Relaxed structures: I41md NbAs(101) on Im-3 IrSb3(110)

6 cells of NbAs(101) on 2 of IrSb3(110), with [13-1] along [1-1-1]; the film is strained by +0.5% and −4.0% in the plane and +1.8% along its normal. The learned potential PET-MAD placed the film on the substrate, for up to three pairs of terminations. DFT then relaxed up to 6 Å on each side of the interface, with the rest of the substrate held and the rest of the film rigid, and the same atoms of each slab alone.

The strained slab of I41md NbAs(101) alone (48 As and 48 Nb atoms), relaxed in r2SCAN+rVV10:
96
Lattice="8.0458 0 0 2.682 15.1714 0 0 0 25.92" pbc="T T F"
As 8.036 1.376 6.611
As 5.801 3.905 6.611
As 3.566 6.434 6.611
As 9.377 8.962 6.611
As 7.142 11.491 6.611
As 4.907 14.019 6.611
Nb 2.502 1.328 7.243
Nb 8.313 3.856 7.243
Nb 6.078 6.385 7.243
Nb 3.843 8.914 7.243
Nb 9.653 11.442 7.243
Nb 7.419 13.971 7.243
Nb 5.867 1.733 7.995
Nb 3.632 4.262 7.995
Nb 1.397 6.79 7.995
Nb 7.208 9.319 7.995
Nb 4.973 11.847 7.995
Nb 2.738 14.376 7.995
As 3.965 0.343 9.106
As 1.73 2.872 9.107
As 7.541 5.4 9.106
As 5.306 7.929 9.106
As 3.071 10.457 9.107
As 8.882 12.986 9.107
As 7.28 0.749 9.941
As 5.045 3.278 9.941
As 2.81 5.806 9.941
As 8.621 8.335 9.94
As 6.386 10.864 9.941
As 4.151 13.392 9.941
Nb 1.786 0.697 10.519
Nb 7.597 3.226 10.52
Nb 5.362 5.754 10.519
Nb 3.127 8.283 10.52
Nb 8.938 10.811 10.519
Nb 6.703 13.34 10.519
Nb 5.093 1.109 11.341
Nb 2.858 3.638 11.341
Nb 8.669 6.166 11.341
Nb 6.434 8.695 11.341
Nb 4.199 11.223 11.341
Nb 10.01 13.752 11.341
As 0.981 2.223 12.476
As 6.792 4.752 12.476
As 4.557 7.281 12.476
As 2.322 9.809 12.476
As 8.133 12.338 12.476
As 5.898 14.866 12.476
As 6.534 0.128 13.292
As 4.299 2.656 13.292
As 2.064 5.185 13.292
As 7.875 7.714 13.292
As 5.64 10.242 13.292
As 3.405 12.771 13.292
Nb 1.04 0.075 13.898
Nb 6.851 2.603 13.898
Nb 4.616 5.132 13.898
Nb 2.381 7.66 13.898
Nb 8.192 10.189 13.898
Nb 5.957 12.717 13.898
Nb 4.345 0.486 14.718
Nb 2.11 3.015 14.718
Nb 7.921 5.543 14.718
Nb 5.686 8.072 14.718
Nb 3.451 10.601 14.718
Nb 9.262 13.129 14.718
As 8.25 1.607 15.819
As 6.015 4.135 15.819
As 3.78 6.664 15.819
As 9.591 9.192 15.819
As 7.356 11.721 15.819
As 5.121 14.25 15.819
As 3.55 2.007 16.724
As 1.315 4.535 16.724
As 7.126 7.064 16.724
As 4.891 9.593 16.724
As 2.656 12.121 16.724
As 8.467 14.65 16.724
Nb 6.108 2.015 17.294
Nb 3.873 4.543 17.294
Nb 1.638 7.072 17.294
Nb 7.449 9.601 17.294
Nb 5.214 12.129 17.294
Nb 2.979 14.658 17.294
Nb 1.275 2.269 17.988
Nb 7.086 4.797 17.988
Nb 4.851 7.326 17.988
Nb 2.616 9.854 17.988
Nb 8.427 12.383 17.988
Nb 6.192 14.912 17.988
As 7.486 1.221 19.326
As 5.252 3.749 19.326
As 3.017 6.278 19.326
As 8.827 8.807 19.326
As 6.593 11.335 19.326
As 4.357 13.864 19.326

The interface (48 As, 32 Ir, 48 Nb and 96 Sb atoms), relaxed in r2SCAN+rVV10:
224
Lattice="8.0458 0 0 2.682 15.1714 0 0 0 53.76" pbc="T T F"
Ir 3.998 0.118 7.377
Ir 9.362 7.703 7.377
Sb 2.631 2.128 7.999
Sb 7.995 9.713 7.999
Sb 4.612 4.264 8.064
Sb 9.976 11.849 8.064
Sb 8.11 5.656 8.158
Sb 5.428 13.242 8.158
Sb 5.437 0.147 9.395
Sb 6.89 2.585 9.356
Sb 2.755 7.733 9.395
Sb 4.208 10.17 9.356
Sb 6.43 6.848 10.207
Sb 3.748 14.434 10.207
Ir 1.307 1.918 10.288
Sb 1.706 4.518 10.334
Ir 4.064 5.663 10.307
Ir 6.671 9.504 10.288
Sb 7.069 12.104 10.334
Ir 9.428 13.248 10.307
Sb 3.612 1.348 11.392
Sb 8.975 8.934 11.392
Sb 5.259 3.674 11.465
Sb 2.577 11.26 11.465
Sb 8.093 5.654 12.364
Sb 5.412 13.24 12.364
Sb 8.085 1.798 12.611
Sb 3.682 6.95 12.611
Sb 5.403 9.383 12.611
Sb 9.046 14.536 12.611
Ir 4.023 0 13.617
Ir 6.705 3.793 13.617
Ir 1.341 7.586 13.617
Ir 4.023 11.378 13.617
Sb 1.682 0.636 14.623
Sb 5.325 5.788 14.623
Sb 7.046 8.221 14.623
Sb 2.643 13.374 14.623
Sb 5.325 1.924 14.842
Sb 2.643 9.509 14.842
Sb 8.085 3.919 15.848
Sb 1.682 6.243 15.848
Sb 5.403 11.505 15.848
Sb 7.046 13.829 15.848
Sb 7.046 0.707 16.949
Ir 1.341 1.896 16.902
Sb 3.682 3.086 16.854
Ir 4.023 5.689 16.902
Sb 4.364 8.293 16.949
Ir 6.705 9.482 16.902
Sb 9.046 10.671 16.854
Ir 9.387 13.275 16.902
Sb 6.364 5.136 17.955
Sb 8.007 7.46 17.955
Sb 3.682 12.721 17.955
Sb 5.325 15.045 17.955
Sb 5.403 1.869 18.962
Sb 2.721 9.455 18.962
Sb 1 3.157 19.18
Sb 2.721 5.591 19.18
Sb 6.364 10.743 19.18
Sb 8.085 13.176 19.18
Ir 4.023 0 20.186
Ir 6.705 3.793 20.186
Ir 1.341 7.586 20.186
Ir 4.023 11.378 20.186
Sb 2.643 1.995 21.193
Sb 4.364 4.429 21.193
Sb 8.007 9.581 21.193
Sb 9.728 12.014 21.193
Sb 8.007 5.717 21.411
Sb 5.325 13.302 21.411
Sb 5.403 0.126 22.417
Sb 7.046 2.45 22.417
Sb 2.721 7.712 22.417
Sb 4.364 10.036 22.417
Sb 6.364 6.879 23.424
Sb 3.682 14.464 23.424
Ir 1.341 1.896 23.471
Sb 1.682 4.5 23.518
Ir 4.023 5.689 23.471
Ir 6.705 9.482 23.471
Sb 7.046 12.086 23.518
Ir 9.387 13.275 23.471
Sb 3.682 1.343 24.525
Sb 5.325 3.667 24.525
Sb 9.046 8.928 24.525
Sb 2.643 11.252 24.525
Sb 8.085 5.662 25.531
Sb 5.403 13.248 25.531
Sb 8.085 1.798 25.75
Sb 3.682 6.95 25.75
Sb 5.403 9.383 25.75
Sb 9.046 14.536 25.75
Ir 4.023 0 26.756
Ir 6.705 3.793 26.756
Ir 1.341 7.586 26.756
Ir 4.023 11.378 26.756
Sb 5.328 5.792 27.731
Sb 7.044 8.196 27.735
Sb 1.673 0.616 27.798
Sb 2.64 13.383 27.826
Sb 5.334 1.916 28.001
Sb 2.66 9.503 27.994
Sb 1.665 6.233 28.943
Sb 8.109 3.886 28.954
Sb 5.422 11.517 29.005
Sb 7.074 13.85 29.031
Sb 3.612 3.138 29.913
Sb 9.031 10.717 29.941
Ir 3.994 5.743 29.983
Ir 6.751 9.437 29.981
Ir 1.321 1.872 30.071
Sb 4.37 8.322 30.135
Sb 6.998 0.753 30.247
Ir 9.417 13.298 30.164
Sb 6.41 5.259 30.857
Sb 8.156 7.467 31.078
Sb 3.761 12.747 31.231
Sb 5.458 15.109 31.166
Sb 5.11 2.037 32.166
Sb 6.51 10.585 32.236
Sb 2.739 5.446 32.272
Sb 2.683 9.527 32.251
Sb 1.047 3.05 32.455
Sb 8.235 12.883 32.577
Ir 6.648 4.015 33.026
Ir 4.277 11.262 33.435
As 4.658 4.995 34.115
As 2.616 7.469 34.17
As 5.957 12.919 34.209
As 3.782 15.122 34.202
As 8.166 10.025 34.255
As 6.974 2.175 34.485
As 8.55 14.828 35.039
As 3.773 2.153 35.059
As 7.247 7.16 35.054
As 2.734 12.303 35.054
As 1.405 4.655 35.216
As 5.006 9.679 35.185
Nb 4.738 7.17 35.641
Nb 2.433 9.801 35.602
Nb 8.223 12.285 35.59
Nb 1.187 2.147 35.67
Nb 6.948 4.628 35.681
Nb 6.014 14.913 35.718
Nb 1.393 6.866 36.443
Nb 3.641 4.279 36.495
Nb 7.204 9.328 36.523
Nb 4.932 11.882 36.474
Nb 2.714 14.441 36.488
Nb 5.825 1.761 36.64
As 7.766 3.163 37.647
As 5.519 5.688 37.632
As 3.262 8.248 37.592
As 9.07 10.782 37.575
As 6.845 13.286 37.606
As 1.912 0.655 37.651
As 2.195 5.297 38.437
As 3.525 12.875 38.444
As 6.659 0.199 38.501
As 4.396 2.76 38.5
As 8.002 7.806 38.463
As 5.76 10.347 38.451
Nb 7.695 5.338 39.05
Nb 5.437 7.864 39.023
Nb 3.207 10.405 39.025
Nb 9.015 12.91 39.04
Nb 4.093 0.276 39.054
Nb 1.871 2.825 39.062
Nb 6.614 2.401 39.862
Nb 4.379 4.929 39.862
Nb 2.144 7.458 39.862
Nb 7.955 9.986 39.862
Nb 5.72 12.515 39.862
Nb 3.485 15.044 39.862
As 2.671 1.285 41.001
As 8.482 3.814 41.001
As 6.247 6.342 41.001
As 4.012 8.871 41.001
As 9.823 11.399 41.001
As 7.588 13.928 41.001
As 7.457 0.91 41.825
As 5.223 3.439 41.825
As 2.987 5.968 41.825
As 8.798 8.496 41.825
As 6.563 11.025 41.825
As 4.329 13.553 41.825
Nb 4.893 0.95 42.334
Nb 2.658 3.478 42.334
Nb 8.469 6.007 42.334
Nb 6.234 8.536 42.334
Nb 3.999 11.064 42.334
Nb 9.81 13.593 42.334
Nb 1.57 0.516 43.287
Nb 7.381 3.045 43.287
Nb 5.146 5.573 43.287
Nb 2.911 8.102 43.287
Nb 8.722 10.63 43.287
Nb 6.487 13.159 43.287
As 3.503 1.97 44.211
As 1.268 4.498 44.211
As 7.079 7.027 44.211
As 4.844 9.555 44.211
As 2.609 12.084 44.211
As 8.42 14.612 44.211
As 8.185 1.52 45.371
As 5.95 4.049 45.371
As 3.715 6.577 45.371
As 9.526 9.106 45.371
As 7.291 11.634 45.371
As 5.056 14.163 45.371
Nb 5.518 1.482 45.734
Nb 3.283 4.011 45.734
Nb 9.094 6.539 45.734
Nb 6.859 9.068 45.734
Nb 4.624 11.596 45.734
Nb 10.435 14.125 45.734
Nb 2.588 1.39 46.425
Nb 8.399 3.918 46.425
Nb 6.164 6.447 46.425
Nb 3.929 8.975 46.425
Nb 9.74 11.504 46.425
Nb 7.505 14.032 46.425

The strained slab of I41md NbAs(101) alone (48 As and 48 Nb atoms), relaxed in r2SCAN+rVV10:
96
Lattice="8.0458 0 0 2.682 15.1714 0 0 0 25.6" pbc="T T F"
As 6.893 2.413 6.738
As 4.658 4.941 6.738
As 2.423 7.469 6.738
As 8.234 9.997 6.738
As 6 12.526 6.738
As 3.765 15.055 6.738
As 3.669 2.099 7.524
As 1.434 4.627 7.525
As 7.245 7.156 7.524
As 5.01 9.685 7.524
As 2.775 12.213 7.524
As 8.586 14.741 7.524
Nb 1.086 2.138 8.124
Nb 6.897 4.667 8.124
Nb 4.662 7.196 8.124
Nb 2.427 9.724 8.124
Nb 8.238 12.253 8.124
Nb 6.003 14.781 8.124
Nb 5.843 1.734 8.95
Nb 3.608 4.262 8.95
Nb 1.373 6.791 8.95
Nb 7.184 9.319 8.95
Nb 4.949 11.848 8.95
Nb 2.714 14.376 8.95
As 1.908 0.616 10.087
As 7.719 3.145 10.087
As 5.484 5.674 10.087
As 3.249 8.202 10.087
As 9.06 10.731 10.087
As 6.825 13.259 10.087
As 6.641 0.192 10.929
As 4.406 2.72 10.929
As 2.171 5.249 10.929
As 7.982 7.777 10.929
As 5.747 10.306 10.929
As 3.512 12.835 10.929
Nb 4.089 0.245 11.521
Nb 1.854 2.774 11.521
Nb 7.665 5.303 11.521
Nb 5.43 7.831 11.521
Nb 3.195 10.36 11.521
Nb 9.006 12.888 11.521
Nb 6.594 2.358 12.337
Nb 4.359 4.886 12.337
Nb 2.124 7.415 12.337
Nb 7.935 9.944 12.337
Nb 5.7 12.472 12.337
Nb 3.465 15.001 12.337
As 2.651 1.242 13.475
As 8.462 3.771 13.475
As 6.227 6.299 13.475
As 3.992 8.828 13.475
As 9.803 11.356 13.475
As 7.568 13.885 13.475
As 7.438 0.867 14.299
As 5.203 3.396 14.299
As 2.968 5.925 14.299
As 8.779 8.453 14.299
As 6.544 10.982 14.299
As 4.309 13.51 14.299
Nb 4.873 0.907 14.808
Nb 2.638 3.435 14.808
Nb 8.449 5.964 14.808
Nb 6.214 8.493 14.808
Nb 3.979 11.021 14.808
Nb 9.79 13.55 14.808
Nb 1.551 0.473 15.761
Nb 7.361 3.002 15.761
Nb 5.127 5.53 15.761
Nb 2.892 8.059 15.761
Nb 8.702 10.587 15.761
Nb 6.468 13.116 15.761
As 3.484 1.927 16.686
As 1.249 4.455 16.686
As 7.06 6.984 16.686
As 4.825 9.512 16.686
As 2.59 12.041 16.686
As 8.401 14.569 16.686
As 8.166 1.477 17.846
As 5.931 4.006 17.846
As 3.696 6.534 17.846
As 9.507 9.063 17.846
As 7.272 11.592 17.846
As 5.037 14.12 17.846
Nb 5.499 1.439 18.209
Nb 3.264 3.968 18.209
Nb 9.074 6.496 18.209
Nb 6.84 9.025 18.209
Nb 4.604 11.553 18.209
Nb 10.415 14.082 18.209
Nb 2.569 1.347 18.899
Nb 8.379 3.875 18.899
Nb 6.144 6.404 18.899
Nb 3.909 8.932 18.899
Nb 9.72 11.461 18.899
Nb 7.486 13.99 18.899
